Relaxed structures from a DFT study of the intrinsic stacking fault on (111) in a random zinc-blende Ga0.25Al0.75P alloy

They can include metastable forms and reference structures, such as a clean host or a free molecule. Learned potentials proposed many of the starting structures, and made any amorphous part.

The alloy (54 Al, 18 Ga and 72 P atoms), relaxed in r2SCAN:
144
Lattice="11.6093 -6.7027 0 0 13.4053 0 1.9349 1.1171 18.9805" pbc="T T T"
Al 7.743 -2.231 0.389
Ga 11.612 -2.229 0.394
Al 1.936 1.119 0.392
Al 5.807 1.122 0.391
Ga 9.677 1.117 0.395
Al 3.866 4.469 0.391
Al 7.739 4.464 0.389
Al 11.609 4.464 0.389
Ga 1.932 7.819 0.392
Al 5.804 7.82 0.39
Al 9.677 7.821 0.391
Al 3.871 11.17 0.388
P 7.737 -2.234 2.76
P 11.608 -2.234 2.762
P 1.938 1.118 2.762
P 5.803 1.119 2.761
P 9.67 1.119 2.762
P 3.87 4.466 2.761
P 7.737 4.466 2.759
P 11.611 4.468 2.76
P 1.932 7.819 2.76
P 5.804 7.816 2.761
P 9.676 7.819 2.762
P 3.869 11.169 2.76
Ga 1.935 5.583 3.549
Al 11.615 -4.469 3.556
Al 5.803 -1.113 3.557
Al 9.672 -1.115 3.553
Ga 3.871 2.235 3.558
Ga 7.734 2.236 3.556
Al 11.606 2.234 3.553
Al 5.804 5.58 3.559
Al 9.672 5.581 3.556
Al 3.87 8.933 3.555
Al 7.739 8.936 3.556
Al 1.936 12.29 3.557
P 11.613 -4.472 5.935
P 5.805 -1.111 5.935
P 9.674 -1.116 5.932
P 3.87 2.233 5.934
P 7.736 2.238 5.934
P 11.608 2.237 5.932
P 1.937 5.583 5.929
P 5.808 5.581 5.935
P 9.67 5.582 5.934
P 3.872 8.936 5.933
P 7.741 8.939 5.934
P 1.933 12.292 5.935
Al 7.739 -2.233 6.729
Al 11.612 -2.235 6.724
Ga 1.941 1.118 6.732
Ga 5.803 1.123 6.728
Al 9.672 1.119 6.726
Al 3.873 4.467 6.726
Ga 7.738 4.467 6.736
Al 11.606 4.472 6.729
Al 1.934 7.819 6.724
Al 5.809 7.816 6.729
Al 9.673 7.816 6.728
Al 3.87 11.175 6.726
P 7.739 -2.24 9.108
P 11.611 -2.234 9.103
P 1.937 1.119 9.108
P 5.807 1.118 9.105
P 9.672 1.118 9.105
P 3.876 4.471 9.106
P 7.74 4.471 9.11
P 11.604 4.473 9.108
P 1.934 7.821 9.104
P 5.808 7.817 9.108
P 9.671 7.817 9.107
P 3.869 11.17 9.104
Al 11.607 -4.469 9.892
Al 5.804 -1.118 9.892
Al 9.674 -1.119 9.892
Al 3.875 2.236 9.894
Al 7.739 2.237 9.894
Al 11.606 2.238 9.895
Al 1.938 5.586 9.892
Ga 5.81 5.587 9.901
Ga 9.669 5.587 9.902
Al 3.872 8.935 9.893
Ga 7.74 8.931 9.902
Al 1.934 12.29 9.893
P 11.61 -4.469 12.263
P 5.805 -1.113 12.263
P 9.674 -1.115 12.263
P 3.873 2.233 12.265
P 7.739 2.235 12.265
P 11.608 2.238 12.266
P 1.935 5.586 12.263
P 5.805 5.583 12.266
P 9.675 5.585 12.267
P 3.87 8.937 12.264
P 7.739 8.936 12.269
P 1.938 12.29 12.263
Al 9.675 -3.35 13.054
Ga 3.872 0.001 13.056
Al 7.739 0.001 13.056
Al 11.609 0.003 13.054
Al 1.937 3.35 13.053
Ga 5.807 3.351 13.054
Ga 9.67 3.353 13.053
Al 3.869 6.702 13.053
Al 7.739 6.698 13.053
Al 11.612 6.701 13.053
Al 1.936 10.057 13.055
Al 5.803 10.058 13.053
P 9.672 -3.353 15.425
P 3.87 -0.002 15.424
P 7.74 -0.002 15.425
P 11.609 0.002 15.425
P 1.934 3.349 15.422
P 5.803 3.35 15.422
P 9.673 3.35 15.421
P 3.869 6.703 15.424
P 7.736 6.702 15.424
P 11.607 6.702 15.423
P 1.935 10.054 15.425
P 5.804 10.052 15.423
Ga 7.736 -2.236 16.213
Al 11.608 -2.233 16.214
Al 1.934 1.114 16.211
Al 5.807 1.114 16.21
Al 9.673 1.118 16.214
Al 3.869 4.469 16.212
Ga 7.738 4.466 16.207
Al 11.608 4.467 16.212
Al 1.935 7.821 16.215
Al 5.802 7.819 16.217
Al 9.671 7.817 16.214
Ga 3.873 11.17 16.213
P 7.743 -2.233 18.582
P 11.613 -2.232 18.584
P 1.938 1.115 18.583
P 5.806 1.118 18.582
P 9.677 1.12 18.584
P 3.869 4.47 18.582
P 7.737 4.47 18.579
P 11.61 4.466 18.582
P 1.935 7.821 18.586
P 5.803 7.821 18.585
P 9.676 7.819 18.584
P 3.871 11.17 18.582

The alloy (54 Al, 18 Ga and 72 P atoms), relaxed in r2SCAN:
144
Lattice="11.6093 -6.7027 0 0 13.4053 0 -1.9349 1.1171 18.9806" pbc="T T T"
Al 9.676 -5.584 0.391
Al 7.742 -2.231 0.39
Al 1.935 1.119 0.392
Al 5.804 1.122 0.391
Ga 9.676 1.116 0.394
Ga 0.002 4.474 0.393
Al 3.864 4.469 0.39
Al 7.737 4.465 0.39
Ga 1.931 7.819 0.391
Al 5.802 7.82 0.39
Al -0.002 11.167 0.39
Al 3.869 11.17 0.387
P 9.677 -5.585 2.761
P 7.739 -2.235 2.761
P 1.939 1.118 2.762
P 5.802 1.12 2.762
P 9.673 1.117 2.761
P 0.001 4.469 2.761
P 3.871 4.467 2.76
P 7.738 4.468 2.76
P 1.934 7.817 2.76
P 5.806 7.817 2.761
P 0.003 11.17 2.761
P 3.87 11.169 2.759
Al 7.742 -4.471 3.557
Al 1.938 -1.114 3.557
Al 5.804 -1.115 3.556
Al 9.675 -1.116 3.553
Al 0.005 2.234 3.556
Ga 3.869 2.239 3.559
Ga 7.737 2.234 3.552
Ga 1.937 5.582 3.551
Al 5.802 5.581 3.559
Al 9.675 5.584 3.556
Al -0.001 8.935 3.554
Al 3.87 8.933 3.554
P 1.937 -1.111 5.935
P 5.804 -1.117 5.934
P 9.678 -1.118 5.932
P 0.001 2.233 5.934
P 3.867 2.238 5.935
P 7.74 2.237 5.931
P 1.936 5.582 5.93
P 5.799 5.581 5.936
P 9.673 5.589 5.934
P 0.002 8.937 5.933
P 3.87 8.937 5.933
P 7.742 8.932 5.936
Ga 9.679 -5.585 6.734
Al 3.868 -2.234 6.729
Al 7.742 -2.237 6.726
Ga 1.935 1.123 6.731
Al 5.804 1.12 6.724
Al 9.675 1.118 6.725
Al 0.005 4.466 6.728
Ga 3.865 4.469 6.733
Al 7.736 4.471 6.727
Al 1.939 7.815 6.726
Al 5.802 7.815 6.729
Al 0.001 11.176 6.725
P 9.675 -5.584 9.11
P 7.741 -2.235 9.104
P 1.938 1.117 9.107
P 5.803 1.118 9.103
P 9.673 1.12 9.105
P 0.007 4.472 9.107
P 3.868 4.471 9.108
P 7.733 4.472 9.107
P 1.938 7.816 9.106
P 5.8 7.817 9.108
P -0.001 11.171 9.103
P 3.869 11.164 9.108
Al 5.804 -1.119 9.892
Al 9.677 -1.116 9.891
Al 0.005 2.236 9.893
Al 3.87 2.238 9.894
Al 7.735 2.239 9.895
Ga 1.941 5.587 9.902
Ga 5.798 5.586 9.901
Al 9.673 5.586 9.893
Al 0.002 8.936 9.892
Ga 3.869 8.93 9.902
Al 7.736 8.935 9.893
Al 1.934 12.286 9.892
P 1.934 -1.113 12.263
P 5.803 -1.115 12.263
P 9.674 -1.116 12.262
P 0.003 2.233 12.265
P 3.868 2.236 12.264
P 7.737 2.238 12.266
P 1.934 5.584 12.267
P 5.804 5.584 12.266
P 9.676 5.588 12.263
P 0 8.937 12.263
P 3.868 8.936 12.269
P 7.739 8.936 12.264
Al 5.804 -3.35 13.053
Al 9.676 -3.352 13.053
Ga 0.001 0.001 13.056
Al 3.868 0.002 13.056
Al 7.738 0.002 13.054
Ga 1.937 3.351 13.054
Ga 5.799 3.353 13.054
Al 9.675 3.354 13.055
Al -0.001 6.702 13.053
Al 3.869 6.698 13.053
Al 7.741 6.701 13.053
Al 1.932 10.058 13.053
P 9.676 -3.353 15.422
P 0.002 -0.002 15.424
P 3.872 -0.002 15.425
P 7.741 0.002 15.425
P 1.936 3.349 15.422
P 5.805 3.35 15.422
P 9.677 3.351 15.425
P 0.001 6.703 15.424
P 3.869 6.702 15.424
P 7.739 6.701 15.424
P 1.937 10.052 15.423
P 5.804 10.053 15.424
Al 7.74 -2.233 16.214
Al 1.938 1.114 16.21
Al 5.805 1.117 16.214
Al 9.677 1.118 16.215
Al 0.001 4.469 16.211
Ga 3.87 4.466 16.208
Al 7.74 4.467 16.212
Al 1.934 7.819 16.216
Al 5.803 7.818 16.214
Al 9.675 7.817 16.212
Ga 0.004 11.17 16.213
Ga 3.868 11.17 16.213
P 3.871 -2.233 18.582
P 7.741 -2.231 18.584
P 1.934 1.118 18.581
P 5.805 1.12 18.585
P 9.673 1.119 18.585
P -0.003 4.47 18.581
P 3.866 4.47 18.58
P 7.738 4.466 18.582
P 1.931 7.821 18.585
P 5.804 7.82 18.584
P 9.675 7.818 18.583
P -0.002 11.169 18.582

The alloy (54 Al, 18 Ga and 72 P atoms), relaxed in r2SCAN:
144
Lattice="11.6093 -6.7027 0 0 13.4053 0 0 -2.2342 18.9828" pbc="T T T"
Al 9.676 -5.586 0.391
Al 3.871 -2.237 0.387
Al 7.743 -2.232 0.389
Al 1.935 1.117 0.392
Al 5.806 1.12 0.39
Ga 9.677 1.115 0.393
Ga 0.002 4.473 0.391
Al 3.864 4.468 0.39
Al 7.738 4.463 0.39
Ga 1.931 7.818 0.39
Al 5.803 7.82 0.389
Al -0.001 11.165 0.389
P 9.676 -5.587 2.761
P 3.871 -2.234 2.759
P 7.738 -2.232 2.76
P 1.938 1.116 2.762
P 5.803 1.121 2.761
P 9.672 1.119 2.76
P 0 4.47 2.759
P 3.87 4.468 2.76
P 7.736 4.467 2.76
P 1.934 7.82 2.759
P 5.805 7.82 2.76
P 0.002 11.17 2.759
Ga 1.935 5.585 3.548
Al 7.74 -4.467 3.556
Al 1.937 -1.119 3.557
Al 5.803 -1.113 3.558
Al 9.674 -1.114 3.552
Al 0.005 2.236 3.555
Ga 3.872 2.237 3.559
Ga 7.736 2.233 3.556
Al 11.607 2.234 3.554
Al 5.803 5.584 3.558
Al 9.675 5.581 3.556
Al 3.87 8.937 3.555
P 7.74 -4.467 5.933
P 1.936 -1.121 5.935
P 5.801 -1.113 5.935
P 9.674 -1.114 5.93
P 0.005 2.233 5.932
P 3.871 2.232 5.934
P 7.735 2.231 5.933
P 11.606 2.237 5.932
P 1.937 5.587 5.928
P 5.806 5.588 5.934
P 9.677 5.58 5.934
P 3.871 8.943 5.933
Al 9.677 -5.588 6.725
Ga 3.869 -2.23 6.734
Al 7.737 -2.231 6.727
Al 1.939 1.113 6.729
Ga 5.802 1.12 6.733
Al 9.67 1.12 6.728
Al 0.002 4.47 6.724
Al 3.873 4.466 6.725
Al 7.737 4.464 6.728
Al 1.935 7.824 6.723
Al 5.804 7.822 6.729
Ga 0.004 11.17 6.735
P 9.676 -5.587 9.103
P 3.872 -2.235 9.109
P 7.738 -2.234 9.105
P 1.942 1.12 9.107
P 5.804 1.121 9.108
P 9.667 1.123 9.106
P 0 4.472 9.103
P 3.872 4.465 9.105
P 7.736 4.464 9.107
P 1.934 7.818 9.101
P 5.805 7.812 9.108
P 0.001 11.173 9.109
Al 7.739 -4.471 9.892
Al 1.94 -1.116 9.894
Al 5.805 -1.113 9.894
Al 9.671 -1.112 9.894
Al 0.003 2.236 9.89
Ga 3.876 2.236 9.902
Ga 7.733 2.235 9.903
Al 1.937 5.584 9.893
Ga 5.804 5.578 9.901
Al 9.671 5.584 9.892
Al -0.001 8.937 9.892
Al 3.869 8.933 9.892
P 7.738 -4.468 12.263
P 1.938 -1.119 12.266
P 5.803 -1.117 12.265
P 9.672 -1.114 12.265
P 0 2.234 12.261
P 3.869 2.231 12.268
P 7.74 2.232 12.268
P 1.935 5.585 12.263
P 5.804 5.583 12.269
P 9.675 5.583 12.264
P 0.002 8.938 12.263
P 3.869 8.939 12.263
Al 5.803 -3.351 13.056
Al 9.673 -3.349 13.053
Al 0.002 -0.001 13.053
Ga 3.872 -0.001 13.055
Ga 7.734 0.001 13.054
Al 5.804 3.346 13.055
Al 9.677 3.349 13.053
Al 1.933 3.35 13.052
Al 0.001 6.705 13.055
Al 3.868 6.706 13.053
Al 7.739 6.703 13.054
Ga 1.937 10.054 13.057
P 5.806 -3.351 15.425
P 9.675 -3.348 15.424
P 0 -0.001 15.423
P 3.87 0 15.424
P 7.738 0.001 15.422
P 1.935 3.353 15.424
P 5.803 3.352 15.426
P 9.673 3.352 15.424
P 0.001 6.705 15.425
P 3.871 6.703 15.424
P 7.738 6.703 15.425
P 1.936 10.054 15.425
Al 9.674 -5.583 16.214
Al 3.872 -2.236 16.212
Al 7.739 -2.233 16.214
Al 1.934 1.119 16.213
Ga 5.804 1.116 16.209
Al 9.674 1.117 16.213
Al 0.001 4.471 16.214
Al 3.868 4.469 16.218
Al 7.737 4.468 16.215
Ga 1.938 7.82 16.213
Ga 5.802 7.82 16.213
Al 0 11.169 16.213
P 9.677 -5.585 18.585
P 3.87 -2.234 18.583
P 7.741 -2.232 18.585
P 1.933 1.116 18.583
P 5.801 1.117 18.581
P 9.673 1.113 18.583
P 0 4.468 18.585
P 3.867 4.468 18.586
P 7.739 4.466 18.585
P 1.935 7.817 18.583
P 5.807 7.82 18.582
P 0.001 11.167 18.584

The alloy (54 Al, 18 Ga and 72 P atoms), relaxed in r2SCAN:
144
Lattice="11.6093 -6.7027 0 0 13.4053 0 -1.9349 1.1171 18.9807" pbc="T T T"
Al 9.677 -5.585 0.392
Al 7.743 -2.232 0.391
Al 1.936 1.119 0.394
Al 5.807 1.12 0.392
Ga 9.677 1.116 0.396
Ga 0.003 4.473 0.395
Al 3.866 4.468 0.392
Al 7.74 4.464 0.392
Ga 1.932 7.817 0.392
Al 5.804 7.819 0.391
Al 0.001 11.166 0.391
Al 3.871 11.169 0.389
P 9.675 -5.585 2.762
P 3.868 -2.235 2.761
P 7.737 -2.233 2.763
P 1.938 1.119 2.764
P 5.803 1.12 2.762
P 9.67 1.119 2.764
P -0.001 4.47 2.763
P 3.869 4.467 2.762
P 7.737 4.468 2.763
P 1.932 7.819 2.76
P 5.804 7.818 2.762
P 0.002 11.172 2.762
Al 9.673 -1.115 3.549
Ga 1.935 5.585 3.544
Al -0.003 8.937 3.549
Al 3.869 8.934 3.549
Al 7.739 -4.468 3.552
Al 1.936 -1.114 3.552
Al 5.802 -1.114 3.553
Al 0.004 2.235 3.551
Ga 3.872 2.237 3.554
Ga 7.735 2.235 3.551
Al 5.802 5.581 3.554
Al 9.675 5.584 3.551
P 7.739 -4.469 5.922
P 1.937 -1.118 5.922
P 5.803 -1.119 5.922
P 9.675 -1.117 5.921
P 0.004 2.235 5.92
P 3.871 2.234 5.92
P 7.74 2.235 5.92
P 1.936 5.584 5.916
P 5.805 5.583 5.922
P 9.676 5.587 5.921
P 0 8.937 5.92
P 3.869 8.934 5.92
Al 9.676 -3.353 6.717
Ga 0.004 0.001 6.713
Ga 3.87 0.004 6.713
Al 7.736 0.002 6.715
Ga 5.805 3.349 6.712
Al 1.938 3.353 6.715
Al 9.675 3.354 6.715
Al 0.004 6.701 6.715
Al 3.869 6.698 6.715
Al 7.739 6.7 6.719
Al 1.937 10.053 6.718
Al 5.801 10.051 6.717
P 9.673 -3.355 9.095
P 0.001 0.001 9.091
P 3.87 0.005 9.091
P 7.739 0.002 9.093
P 1.937 3.357 9.093
P 5.804 3.354 9.091
P 9.676 3.35 9.093
P 0.007 6.701 9.094
P 3.868 6.701 9.096
P 7.734 6.699 9.096
P 5.799 10.05 9.095
P 1.939 10.051 9.096
Al 1.937 -1.116 9.883
Al 5.801 -1.118 9.884
Al 9.678 -1.118 9.885
Al 0.005 2.236 9.887
Al 3.87 2.241 9.886
Al 7.738 2.239 9.887
Ga 1.939 5.586 9.898
Ga 5.799 5.582 9.892
Al 9.675 5.586 9.886
Al 0.004 8.935 9.887
Ga 3.869 8.93 9.896
Al 7.735 8.933 9.888
P 1.934 -1.111 12.263
P 5.801 -1.115 12.263
P 9.673 -1.117 12.263
P 0.005 2.233 12.268
P 3.87 2.238 12.267
P 7.735 2.241 12.267
P 1.933 5.58 12.271
P 5.806 5.581 12.267
P 9.68 5.589 12.265
P 0 8.936 12.266
P 3.868 8.935 12.271
P 7.739 8.935 12.267
Al 9.677 -3.353 13.052
Al 5.803 -3.35 13.054
Ga 0.003 0.002 13.063
Al 3.868 0.003 13.055
Al 7.737 0.004 13.051
Ga 1.938 3.349 13.062
Ga 5.799 3.354 13.062
Al 9.675 3.355 13.054
Al -0.002 6.701 13.053
Al 3.869 6.696 13.053
Al 7.743 6.7 13.052
Al 1.932 10.059 13.052
P 5.802 -3.351 15.425
P 9.674 -3.353 15.422
P 0.001 -0.001 15.429
P 3.87 0 15.425
P 7.739 0.003 15.423
P 1.934 3.35 15.428
P 5.803 3.352 15.427
P 9.675 3.352 15.425
P -0.001 6.704 15.425
P 3.868 6.702 15.423
P 7.738 6.702 15.424
P 1.935 10.054 15.422
Al 7.739 -2.232 16.214
Al 1.938 1.114 16.214
Al 5.804 1.117 16.215
Al 9.675 1.119 16.215
Al -0.002 4.471 16.213
Ga 3.869 4.468 16.211
Al 7.74 4.469 16.214
Al 1.933 7.82 16.216
Al 5.802 7.819 16.214
Al 9.673 7.818 16.213
Ga 0.003 11.17 16.214
Ga 3.866 11.171 16.214
P 3.873 -2.234 18.583
P 7.743 -2.232 18.584
P 1.937 1.117 18.584
P 5.808 1.119 18.585
P 9.675 1.117 18.586
P -0.001 4.469 18.583
P 3.868 4.469 18.582
P 7.74 4.465 18.584
P 1.933 7.819 18.585
P 5.806 7.818 18.584
P 9.677 7.817 18.584
P 0.001 11.168 18.583

The alloy (54 Al, 18 Ga and 72 P atoms), relaxed in r2SCAN:
144
Lattice="11.6093 -6.7027 0 0 13.4053 0 0 -2.2342 18.9804" pbc="T T T"
Al 9.676 -5.583 0.392
Al 3.87 -2.235 0.388
Al 7.743 -2.231 0.391
Al 1.936 1.12 0.394
Al 5.806 1.122 0.391
Ga 9.676 1.117 0.396
Ga 0.002 4.474 0.396
Al 3.865 4.47 0.393
Al 7.739 4.465 0.392
Ga 1.931 7.819 0.392
Al 5.803 7.821 0.392
Al 0 11.168 0.391
P 9.677 -5.587 2.762
P 3.87 -2.237 2.761
P 7.738 -2.235 2.762
P 1.939 1.118 2.764
P 5.804 1.118 2.761
P 9.672 1.117 2.763
P 0 4.468 2.764
P 3.869 4.466 2.763
P 7.739 4.466 2.763
P 1.933 7.817 2.76
P 5.805 7.816 2.763
P 0.003 11.17 2.762
Al 9.673 -1.116 3.549
Al 11.607 2.233 3.549
Ga 1.935 5.583 3.545
Al 3.87 8.933 3.55
Al 7.74 -4.47 3.552
Al 1.938 -1.115 3.552
Al 5.803 -1.115 3.552
Al 0.005 2.233 3.552
Ga 3.874 2.235 3.555
Ga 7.735 2.234 3.551
Al 5.803 5.579 3.555
Al 9.676 5.583 3.552
P 7.738 -4.469 5.922
P 1.938 -1.115 5.921
P 5.802 -1.116 5.921
P 9.672 -1.115 5.92
P 0.003 2.237 5.922
P 3.872 2.236 5.921
P 7.739 2.236 5.92
P 11.607 2.236 5.92
P 1.934 5.585 5.917
P 5.805 5.582 5.923
P 9.677 5.588 5.922
P 3.868 8.935 5.92
Al 5.802 -3.35 6.716
Al 9.674 -3.351 6.716
Ga 0.005 0.001 6.714
Ga 3.87 0.007 6.715
Al 7.735 0.005 6.715
Ga 5.805 3.347 6.715
Al 1.939 3.351 6.715
Al 9.672 3.354 6.716
Al 0 6.703 6.714
Al 3.871 6.698 6.715
Al 7.739 6.7 6.718
Al 1.934 10.056 6.717
P 9.675 -3.35 9.094
P 5.803 -3.347 9.094
P -0.001 -0.001 9.093
P 3.871 0.005 9.092
P 7.738 0.006 9.094
P 1.943 3.35 9.093
P 5.805 3.349 9.093
P 9.668 3.349 9.094
P 0.003 6.701 9.093
P 3.873 6.699 9.094
P 7.736 6.699 9.095
P 1.934 10.054 9.094
Al 7.737 -4.47 9.886
Al 1.938 -1.115 9.885
Al 5.804 -1.109 9.888
Al 9.672 -1.112 9.888
Al 0.005 2.234 9.883
Ga 3.876 2.232 9.892
Ga 7.733 2.235 9.895
Al 11.607 2.234 9.887
Al 1.94 5.583 9.888
Ga 5.804 5.578 9.891
Al 9.671 5.583 9.886
Al 3.87 8.936 9.887
P 7.736 -4.467 12.265
P 1.94 -1.118 12.266
P 5.803 -1.113 12.268
P 9.67 -1.111 12.267
P 0 2.233 12.263
P 3.869 2.229 12.267
P 7.741 2.232 12.269
P 1.935 5.584 12.266
P 5.803 5.583 12.268
P 9.675 5.584 12.265
P 0.004 8.939 12.266
P 3.868 8.941 12.266
Al 5.802 -3.349 13.056
Al 9.673 -3.348 13.051
Al 0.003 -0.002 13.053
Ga 3.872 -0.001 13.061
Ga 7.733 0.002 13.061
Al 1.934 3.349 13.052
Al 5.803 3.345 13.052
Al 9.678 3.35 13.053
Al 0.001 6.706 13.055
Al 3.868 6.706 13.053
Al 7.739 6.703 13.052
Ga 1.937 10.056 13.062
P 5.806 -3.353 15.425
P 9.675 -3.349 15.423
P 0.001 -0.002 15.423
P 3.869 -0.001 15.427
P 7.739 -0.001 15.426
P 1.935 3.351 15.424
P 5.803 3.35 15.423
P 9.673 3.35 15.424
P 0.002 6.702 15.425
P 3.871 6.701 15.423
P 7.737 6.701 15.424
P 1.936 10.053 15.428
Al 9.674 -5.584 16.214
Al 3.873 -2.237 16.213
Al 7.739 -2.235 16.215
Al 1.934 1.119 16.214
Ga 5.804 1.116 16.211
Al 9.675 1.116 16.214
Al 0.001 4.469 16.215
Al 3.868 4.468 16.217
Al 7.737 4.466 16.214
Ga 1.939 7.818 16.214
Ga 5.802 7.819 16.213
Al -0.001 11.169 16.213
P 9.677 -5.582 18.584
P 3.87 -2.232 18.583
P 7.741 -2.231 18.585
P 1.933 1.119 18.584
P 5.802 1.12 18.582
P 9.674 1.115 18.584
P -0.001 4.47 18.586
P 3.867 4.47 18.586
P 7.74 4.469 18.584
P 1.935 7.819 18.583
P 5.807 7.821 18.582
P 0.002 11.17 18.584

The alloy (54 Al, 18 Ga and 72 P atoms), relaxed in r2SCAN:
144
Lattice="11.6093 -6.7027 0 0 13.4053 0 1.9349 1.1171 18.9806" pbc="T T T"
Al 7.742 -2.232 0.391
Ga 11.61 -2.23 0.396
Al 1.935 1.119 0.394
Al 5.805 1.12 0.392
Ga 9.676 1.115 0.396
Al 3.864 4.468 0.393
Al 7.738 4.464 0.391
Al 11.608 4.464 0.391
Ga 1.93 7.818 0.393
Al 5.802 7.819 0.391
Al 9.675 7.82 0.391
Al 3.869 11.169 0.389
P 7.74 -2.233 2.762
P 11.611 -2.232 2.763
P 1.94 1.119 2.764
P 5.805 1.12 2.762
P 9.673 1.119 2.763
P 3.871 4.468 2.763
P 7.74 4.467 2.762
P 11.613 4.469 2.762
P 1.935 7.819 2.761
P 5.806 7.818 2.762
P 9.678 7.821 2.762
P 3.87 11.171 2.761
Al 9.674 -1.115 3.549
Al 11.608 2.234 3.549
Ga 1.936 5.585 3.546
Al 3.87 8.935 3.55
Al 11.614 -4.468 3.552
Al 5.803 -1.114 3.552
Ga 3.874 2.237 3.555
Ga 7.737 2.235 3.55
Al 5.804 5.581 3.554
Al 9.677 5.584 3.551
Al 7.741 8.937 3.551
Al 1.938 12.292 3.553
P 11.61 -4.468 5.922
P 5.802 -1.119 5.922
P 9.673 -1.118 5.92
P 3.871 2.235 5.921
P 7.74 2.235 5.919
P 11.606 2.235 5.92
P 1.934 5.584 5.918
P 5.806 5.583 5.922
P 9.675 5.587 5.921
P 3.867 8.935 5.921
P 7.738 8.935 5.922
P 1.934 12.289 5.922
Al 9.672 -3.355 6.717
Ga 3.869 0.004 6.712
Al 7.735 0.002 6.715
Al 11.609 0 6.714
Ga 5.805 3.349 6.712
Al 1.936 3.35 6.714
Al 9.673 3.356 6.716
Al 3.871 6.698 6.715
Al 7.741 6.701 6.718
Ga 11.61 6.702 6.717
Al 1.933 10.055 6.717
Al 5.803 10.052 6.717
P 9.67 -3.355 9.095
P 3.87 0.001 9.09
P 7.739 0.006 9.093
P 11.61 0.001 9.093
P 1.935 3.349 9.093
P 5.806 3.354 9.091
P 9.673 3.357 9.094
P 3.875 6.699 9.094
P 7.74 6.702 9.097
P 11.605 6.701 9.094
P 1.937 10.051 9.095
P 5.809 10.051 9.095
Al 11.606 -4.471 9.886
Al 5.805 -1.117 9.885
Al 9.672 -1.118 9.885
Al 3.873 2.234 9.886
Al 7.739 2.242 9.888
Al 11.606 2.239 9.889
Al 1.938 5.585 9.886
Ga 5.81 5.582 9.893
Ga 9.672 5.587 9.895
Al 3.874 8.933 9.888
Ga 7.739 8.931 9.896
Al 1.935 12.289 9.883
P 11.609 -4.47 12.265
P 5.803 -1.112 12.265
P 9.671 -1.115 12.264
P 3.876 2.233 12.267
P 7.739 2.239 12.268
P 11.605 2.24 12.268
P 1.934 5.585 12.265
P 5.803 5.58 12.267
P 9.677 5.583 12.268
P 3.87 8.935 12.266
P 7.738 8.936 12.271
P 1.94 12.292 12.263
Al 9.674 -3.35 13.053
Ga 3.872 0.002 13.063
Al 7.737 0.004 13.055
Al 11.607 0.003 13.052
Al 1.938 3.349 13.052
Ga 5.807 3.35 13.062
Ga 9.669 3.354 13.061
Al 3.869 6.7 13.053
Al 7.739 6.696 13.051
Al 11.614 6.701 13.053
Al 1.936 10.058 13.053
Al 5.802 10.059 13.053
P 9.673 -3.351 15.425
P 3.872 0 15.429
P 7.741 0 15.425
P 11.61 0.003 15.424
P 1.936 3.35 15.423
P 5.805 3.351 15.428
P 9.674 3.352 15.427
P 3.871 6.704 15.424
P 7.738 6.702 15.422
P 11.609 6.702 15.424
P 1.937 10.055 15.424
P 5.806 10.054 15.423
Ga 7.737 -2.234 16.213
Al 11.61 -2.232 16.214
Al 1.935 1.115 16.214
Al 5.809 1.114 16.214
Al 9.674 1.117 16.215
Al 3.869 4.471 16.214
Ga 7.739 4.468 16.211
Al 11.611 4.469 16.214
Al 1.937 7.822 16.215
Al 5.804 7.82 16.216
Al 9.673 7.818 16.213
Ga 3.873 11.17 16.215
P 7.741 -2.234 18.582
P 11.611 -2.233 18.584
P 1.936 1.114 18.585
P 5.804 1.117 18.584
P 9.675 1.119 18.585
P 3.867 4.469 18.584
P 7.735 4.469 18.582
P 11.608 4.465 18.584
P 1.933 7.82 18.586
P 5.801 7.819 18.585
P 9.673 7.818 18.583
P 3.869 11.168 18.583
